Relaxed surfaces of Sc2TlK3S6 (C2/m)

Miller indices refer to the conventional cell with roughly a = 6.7 Å, b = 11.6 Å, c = 7.6 Å, beta = 107.1°. A slab's termination, or an adsorbate's site, needn't be the most stable one. Unless it was free, the lattice is the bulk crystal's, which may come from another functional.

A (10-1) slab (12 K, 24 S, 8 Sc and 4 Tl atoms), relaxed in r2SCAN:
48
Lattice="8.5594 0 0 0 11.682 0 0 0 24.6419" pbc="T T F"
S 6.786 3.782 7.723
K 4.152 5.841 7.69
S 6.786 7.9 7.723
K 4.198 1.925 7.769
K 4.198 9.757 7.769
S 6.817 0 7.856
S 1.69 0 8.086
Tl 8.354 5.841 8.224
Sc 8.458 1.895 8.317
S 1.716 3.813 8.254
S 1.716 7.869 8.254
Sc 8.458 9.786 8.317
K 5.989 0 10.82
S 8.487 2.005 10.791
K 6.011 3.943 10.8
K 6.011 7.739 10.8
S 8.487 9.677 10.791
Tl 1.846 0 10.86
Sc 1.781 3.926 10.858
S 3.512 5.841 10.925
S 8.548 5.841 10.88
Sc 1.781 7.756 10.858
S 3.573 2.021 11.092
S 3.573 9.661 11.092
S 1.741 3.82 13.55
S 1.741 7.862 13.55
S 1.802 0 13.717
S 5.326 0 13.761
Sc 3.534 1.915 13.784
K 7.862 1.898 13.842
Tl 3.468 5.841 13.782
K 7.885 5.841 13.822
Sc 3.534 9.767 13.784
K 7.862 9.784 13.842
S 5.386 3.836 13.851
S 5.386 7.846 13.851
Sc 5.416 3.945 16.325
Sc 5.416 7.736 16.325
Tl 5.52 0 16.418
S 3.598 2.028 16.387
S 3.598 9.654 16.387
S 3.624 5.841 16.556
S 7.056 5.841 16.786
S 7.088 2.059 16.919
K 1.116 3.916 16.873
K 1.116 7.766 16.873
S 7.088 9.623 16.919
K 1.162 0 16.952

A (131) slab (12 K, 24 S, 8 Sc and 4 Tl atoms), relaxed in r2SCAN:
48
Lattice="9.403 0 0 -4.5617 10.6261 0 0 0 24.6552" pbc="T T F"
K -1.219 5.879 7.746
S 1.958 6.456 7.73
K 0.503 9.388 7.707
S 3.692 10.2 7.709
K 6.661 2.343 7.777
S 0.43 3.007 7.873
S 3.571 1.585 8.077
Tl 4.249 7.68 8.238
Sc 1.155 0.606 8.322
Sc 2.705 4.051 8.31
S 5.152 5.061 8.258
S -2.553 8.739 8.269
S 1.123 0.499 10.795
S 2.795 4.133 10.782
K 1.307 6.882 10.808
K 2.899 10.415 10.769
Tl 3.709 1.517 10.851
K -0.289 3.373 10.863
Sc 5.266 5.134 10.872
S -1.773 6.153 10.947
S 4.414 7.613 10.9
Sc -2.559 8.607 10.865
S 6.109 2.652 11.093
S -0.133 9.598 11.091
S 5.18 5.044 13.562
S -2.543 8.724 13.564
S 3.659 1.543 13.708
S 6.875 0.083 13.755
K 0.579 0.814 13.847
Sc 6.023 2.561 13.783
K 2.175 4.323 13.792
Tl -1.822 6.179 13.804
Sc -0.117 9.715 13.79
S -0.909 3.562 13.873
S 0.763 7.197 13.86
K 3.828 7.907 13.886
Sc -0.819 3.644 16.345
Sc 0.731 7.09 16.333
Tl 7.04 0.015 16.417
S 6.137 2.635 16.397
S -0.122 9.583 16.387
S -1.684 6.111 16.578
S 1.456 4.688 16.783
S -0.071 1.24 16.925
K 3.105 1.817 16.909
K 4.628 5.353 16.878
S 3.035 8.122 16.946
K -3.179 8.934 16.949

A (110) slab (6 K, 12 S, 4 Sc and 2 Tl atoms), relaxed in r2SCAN with the first 10 atoms held:
24
Lattice="6.7436 0 0 1.1207 7.5365 0 0 0 26.4707" pbc="T T F"
S 1.643 4.413 11.096
Sc 6.189 5.78 11.545
S 3.975 7.177 11.839
K 0.603 1.756 12.503
S 5.147 3.892 13.049
Tl 2.811 5.28 13.421
S 7.218 6.667 13.793
K 3.898 1.266 14.34
S 1.647 3.383 15.004
Sc 6.177 4.779 15.298
Tl 5.963 6.72 7.631
S 2.434 0.466 8.148
K 7.067 2.661 8.421
S 4.938 4.843 9.481
Sc 2.873 6.379 9.79
S 6.202 0.075 10.19
K 3.838 2.196 10.348
S 4.115 6.265 15.917
K 0.553 0.676 16.295
S 4.919 2.813 16.762
Sc 2.737 4.468 16.902
S 7.427 5.562 17.528
S 4.062 3.246 18.639
K 5.29 7.488 18.553

A (021) slab (18 K, 36 S, 12 Sc and 6 Tl atoms), relaxed in r2SCAN:
72
Lattice="9.403 0 0 1.6174 13.3842 0 0 0 29.229" pbc="T T F"
Tl 5.288 13.175 7.559
K 9.194 7.782 8.254
K 9.042 1.482 8.364
S 4.418 8.435 8.413
S 6.141 0.662 8.525
S 6.217 7.352 8.479
S 2.784 2.185 8.727
Sc 5.048 2.723 9.582
S 7.54 3.841 9.747
S 8.521 10.403 9.691
Sc 6.161 9.581 9.777
K 2.175 11.043 9.989
K 1.278 4.429 10.095
S 5.243 11.814 10.271
S 4.313 5.023 10.431
Sc 7.689 12.725 10.657
Sc 6.557 5.918 10.863
S 9.15 6.84 11.338
S 8.533 0.068 11.35
K 2.896 7.577 11.42
K 2.117 0.928 11.518
S 5.18 1.552 11.791
S 5.918 8.324 11.866
Tl 7.699 2.532 12.216
Tl 8.568 9.192 12.377
S 0.705 3.377 13.028
S 1.657 10.048 12.994
S 7.745 11.587 13.145
K 3.75 4.045 13.238
K 4.629 10.864 13.191
S 6.821 4.917 13.251
Sc 10.153 12.414 13.815
Sc 9.23 5.708 13.876
S 2.246 6.559 14.34
S 3.102 13.292 14.439
K 4.571 0.577 14.615
K 5.38 7.269 14.615
S 7.658 1.246 14.79
S 8.515 7.979 14.889
Sc 0.607 2.124 15.414
Sc 1.531 8.829 15.353
K 6.131 3.674 16.038
S 3.94 9.621 15.978
K 7.01 10.493 15.991
S 3.015 2.951 16.084
S 9.103 4.49 16.235
S 10.055 11.161 16.201
Tl 2.192 5.346 16.852
Tl 3.061 12.006 17.014
S 4.842 6.214 17.363
S 5.58 12.986 17.438
K 7.026 0.226 17.711
K 7.864 6.961 17.809
S 0.61 1.085 17.879
S 1.61 7.698 17.891
Sc 4.204 8.62 18.366
Sc 3.071 1.813 18.572
S 6.447 9.515 18.798
S 5.517 2.724 18.958
K 9.482 10.109 19.134
K 8.585 3.495 19.24
S 2.239 4.135 19.538
Sc 4.599 4.957 19.452
S 3.22 10.697 19.482
Sc 5.712 11.815 19.647
S 7.977 12.353 20.502
S 3.002 0.492 20.704
S 4.543 7.185 20.75
S 6.342 6.102 20.816
K 1.718 13.056 20.865
K 1.566 6.755 20.975
Tl 5.473 1.363 21.67
